Relaxed structures: CsHO

Biaxial strain was applied to CsHO in the (001) plane. Positive strain is tensile. Indices refer to the conventional cell of the ordered crystal (Cmc21). The atoms and the rest of the lattice relaxed, so that the only stress is the imposed one.

CsHO (Cmc21), relaxed in r2SCAN (our DFT code):
{"group": "Cmc2_1", "cell": {"a": 4.331, "b": 11.411, "c": 4.5}, "sites": [["Cs", "4a", 0, 0.1383, 0.4953], ["H", "4a", 0, 0.4651, 0.3715], ["O", "4a", 0, 0.4061, 0.527]]}

CsHO (Cmc21), relaxed in LDA (GPAW):
{"group": "Cmc2_1", "cell": {"a": 4.225, "b": 10.847, "c": 4.26}, "sites": [["Cs", "4a", 0, 0.1405, 0.5071], ["H", "4a", 0, 0.4762, 0.3515], ["O", "4a", 0, 0.4179, 0.5353]]}

CsHO (Cmc21), relaxed in r2SCAN+D3(BJ) (our DFT code):
{"group": "Cmc2_1", "cell": {"a": 4.304, "b": 11.333, "c": 4.457}, "sites": [["Cs", "4a", 0, 0.1389, 0.4978], ["H", "4a", 0, 0.4667, 0.3692], ["O", "4a", 0, 0.4074, 0.5268]]}

CsHO (Cmc21), -3% biaxial strain in the (001) plane, relaxed in r2SCAN (our DFT code):
{"group": "Cmc2_1", "cell": {"a": 4.203, "b": 11.072, "c": 4.656}, "sites": [["Cs", "4a", 0, 0.1377, 0.4944], ["H", "4a", 0, 0.4655, 0.3688], ["O", "4a", 0, 0.4102, 0.5307]]}

CsHO (Cmc21), -3% biaxial strain in the (001) plane, relaxed in PBEsol (our DFT code):
{"group": "Cmc2_1", "cell": {"a": 4.172, "b": 10.763, "c": 4.55}, "sites": [["Cs", "4a", 0, 0.1386, 0.4969], ["H", "4a", 0, 0.4708, 0.3602], ["O", "4a", 0, 0.4166, 0.5367]]}

CsHO (Cmc21), -3% biaxial strain in the (001) plane, relaxed in LDA (GPAW):
{"group": "Cmc2_1", "cell": {"a": 4.097, "b": 10.524, "c": 4.414}, "sites": [["Cs", "4a", 0, 0.1408, 0.506], ["H", "4a", 0, 0.4759, 0.3508], ["O", "4a", 0, 0.4208, 0.5369]]}

CsHO (Cmc21), -3% biaxial strain in the (001) plane, relaxed in r2SCAN+D3(BJ) (our DFT code):
{"group": "Cmc2_1", "cell": {"a": 4.177, "b": 10.99, "c": 4.611}, "sites": [["Cs", "4a", 0, 0.1384, 0.4974], ["H", "4a", 0, 0.4671, 0.3665], ["O", "4a", 0, 0.4113, 0.5299]]}

CsHO (Cmc21), -3% biaxial strain in the (001) plane, relaxed in HSE06 (our DFT code):
{"group": "Cmc2_1", "cell": {"a": 4.266, "b": 11.31, "c": 4.652}, "sites": [["Cs", "4a", 0, 0.1372, 0.4856], ["H", "4a", 0, 0.4618, 0.3766], ["O", "4a", 0, 0.405, 0.5315]]}

CsHO (Cmc21), -1.5% biaxial strain in the (001) plane, relaxed in r2SCAN (our DFT code):
{"group": "Cmc2_1", "cell": {"a": 4.268, "b": 11.243, "c": 4.573}, "sites": [["Cs", "4a", 0, 0.138, 0.4951], ["H", "4a", 0, 0.4656, 0.37], ["O", "4a", 0, 0.4082, 0.5287]]}

CsHO (Cmc21), -1.5% biaxial strain in the (001) plane, relaxed in PBEsol (our DFT code):
{"group": "Cmc2_1", "cell": {"a": 4.236, "b": 10.929, "c": 4.469}, "sites": [["Cs", "4a", 0, 0.1386, 0.4978], ["H", "4a", 0, 0.4711, 0.3606], ["O", "4a", 0, 0.4149, 0.5354]]}

CsHO (Cmc21), -1.5% biaxial strain in the (001) plane, relaxed in LDA (GPAW):
{"group": "Cmc2_1", "cell": {"a": 4.161, "b": 10.687, "c": 4.333}, "sites": [["Cs", "4a", 0, 0.1406, 0.5069], ["H", "4a", 0, 0.4763, 0.351], ["O", "4a", 0, 0.4193, 0.5359]]}

CsHO (Cmc21), -1.5% biaxial strain in the (001) plane, relaxed in r2SCAN+D3(BJ) (our DFT code):
{"group": "Cmc2_1", "cell": {"a": 4.242, "b": 11.16, "c": 4.531}, "sites": [["Cs", "4a", 0, 0.1386, 0.498], ["H", "4a", 0, 0.4671, 0.3677], ["O", "4a", 0, 0.4093, 0.5281]]}

CsHO (Cmc21), -1.5% biaxial strain in the (001) plane, relaxed in HSE06 (our DFT code):
{"group": "Cmc2_1", "cell": {"a": 4.332, "b": 11.485, "c": 4.578}, "sites": [["Cs", "4a", 0, 0.1378, 0.4857], ["H", "4a", 0, 0.461, 0.379], ["O", "4a", 0, 0.4019, 0.529]]}

CsHO (Cmc21), +1.5% biaxial strain in the (001) plane, relaxed in r2SCAN (our DFT code):
{"group": "Cmc2_1", "cell": {"a": 4.398, "b": 11.585, "c": 4.432}, "sites": [["Cs", "4a", 0, 0.1389, 0.4947], ["H", "4a", 0, 0.4643, 0.3741], ["O", "4a", 0, 0.4036, 0.525]]}

CsHO (Cmc21), +1.5% biaxial strain in the (001) plane, relaxed in PBEsol (our DFT code):
{"group": "Cmc2_1", "cell": {"a": 4.365, "b": 11.262, "c": 4.329}, "sites": [["Cs", "4a", 0, 0.1388, 0.5027], ["H", "4a", 0, 0.4704, 0.6371], ["O", "4a", 0, 0.4116, 0.4664]]}

CsHO (Cmc21), +1.5% biaxial strain in the (001) plane, relaxed in LDA (GPAW):
{"group": "Cmc2_1", "cell": {"a": 4.287, "b": 11.013, "c": 4.189}, "sites": [["Cs", "4a", 0, 0.1405, 0.493], ["H", "4a", 0, 0.4758, 0.6478], ["O", "4a", 0, 0.4164, 0.4654]]}

CsHO (Cmc21), +1.5% biaxial strain in the (001) plane, relaxed in r2SCAN+D3(BJ) (our DFT code):
{"group": "Cmc2_1", "cell": {"a": 4.371, "b": 11.5, "c": 4.387}, "sites": [["Cs", "4a", 0, 0.1394, 0.4974], ["H", "4a", 0, 0.4659, 0.3711], ["O", "4a", 0, 0.4053, 0.5253]]}

CsHO (Cmc21), +1.5% biaxial strain in the (001) plane, relaxed in HSE06 (our DFT code):
{"group": "Cmc2_1", "cell": {"a": 4.464, "b": 11.834, "c": 4.468}, "sites": [["Cs", "4a", 0, 0.1399, 0.4844], ["H", "4a", 0, 0.4578, 0.3877], ["O", "4a", 0, 0.394, 0.5218]]}

CsHO (Cmc21), +3% biaxial strain in the (001) plane, relaxed in r2SCAN (our DFT code):
{"group": "Cmc2_1", "cell": {"a": 4.463, "b": 11.757, "c": 4.372}, "sites": [["Cs", "4a", 0, 0.1396, 0.5061], ["H", "4a", 0, 0.463, 0.623], ["O", "4a", 0, 0.4008, 0.4772]]}

CsHO (Cmc21), +3% biaxial strain in the (001) plane, relaxed in PBEsol (our DFT code):
{"group": "Cmc2_1", "cell": {"a": 4.43, "b": 11.429, "c": 4.262}, "sites": [["Cs", "4a", 0, 0.1391, 0.5029], ["H", "4a", 0, 0.4698, 0.6357], ["O", "4a", 0, 0.4097, 0.4677]]}

CsHO (Cmc21), +3% biaxial strain in the (001) plane, relaxed in LDA (GPAW):
{"group": "Cmc2_1", "cell": {"a": 4.351, "b": 11.175, "c": 4.121}, "sites": [["Cs", "4a", 0, 0.1406, 0.4937], ["H", "4a", 0, 0.4755, 0.6468], ["O", "4a", 0, 0.4151, 0.4658]]}

CsHO (Cmc21), +3% biaxial strain in the (001) plane, relaxed in r2SCAN+D3(BJ) (our DFT code):
{"group": "Cmc2_1", "cell": {"a": 4.436, "b": 11.67, "c": 4.325}, "sites": [["Cs", "4a", 0, 0.1399, 0.5034], ["H", "4a", 0, 0.4649, 0.6265], ["O", "4a", 0, 0.403, 0.4763]]}

CsHO (Cmc21), +3% biaxial strain in the (001) plane, relaxed in HSE06 (our DFT code):
{"group": "Cmc2_1", "cell": {"a": 4.53, "b": 12.009, "c": 4.434}, "sites": [["Cs", "4a", 0, 0.1412, 0.5171], ["H", "4a", 0, 0.4549, 0.6073], ["O", "4a", 0, 0.3895, 0.4818]]}

CsHO (Cmc21), +3% biaxial strain in the (001) plane, other dimensions held, relaxed in r2SCAN (our DFT code) (doubtful):
{"group": "Cmc2_1", "cell": {"a": 4.463, "b": 11.757, "c": 4.503}, "sites": [["Cs", "4a", 0, 0.1389, 0.4894], ["H", "4a", 0, 0.461, 0.3808], ["O", "4a", 0, 0.3993, 0.5236]]}

CsHO (Cmc21), +3% biaxial strain in the (001) plane, other dimensions held, relaxed in PBEsol (our DFT code):
{"group": "Cmc2_1", "cell": {"a": 4.43, "b": 11.429, "c": 4.389}, "sites": [["Cs", "4a", 0, 0.1382, 0.5087], ["H", "4a", 0, 0.4682, 0.6318], ["O", "4a", 0, 0.4095, 0.4657]]}

CsHO (Cmc21), +3% biaxial strain in the (001) plane, other dimensions held, relaxed in LDA (GPAW):
{"group": "Cmc2_1", "cell": {"a": 4.351, "b": 11.175, "c": 4.258}, "sites": [["Cs", "4a", 0, 0.1392, 0.4987], ["H", "4a", 0, 0.474, 0.643], ["O", "4a", 0, 0.4155, 0.4644]]}

CsHO (Cmc21), +3% biaxial strain in the (001) plane, other dimensions held, relaxed in r2SCAN+D3(BJ) (our DFT code):
{"group": "Cmc2_1", "cell": {"a": 4.436, "b": 11.67, "c": 4.455}, "sites": [["Cs", "4a", 0, 0.139, 0.4927], ["H", "4a", 0, 0.463, 0.3773], ["O", "4a", 0, 0.4015, 0.5239]]}
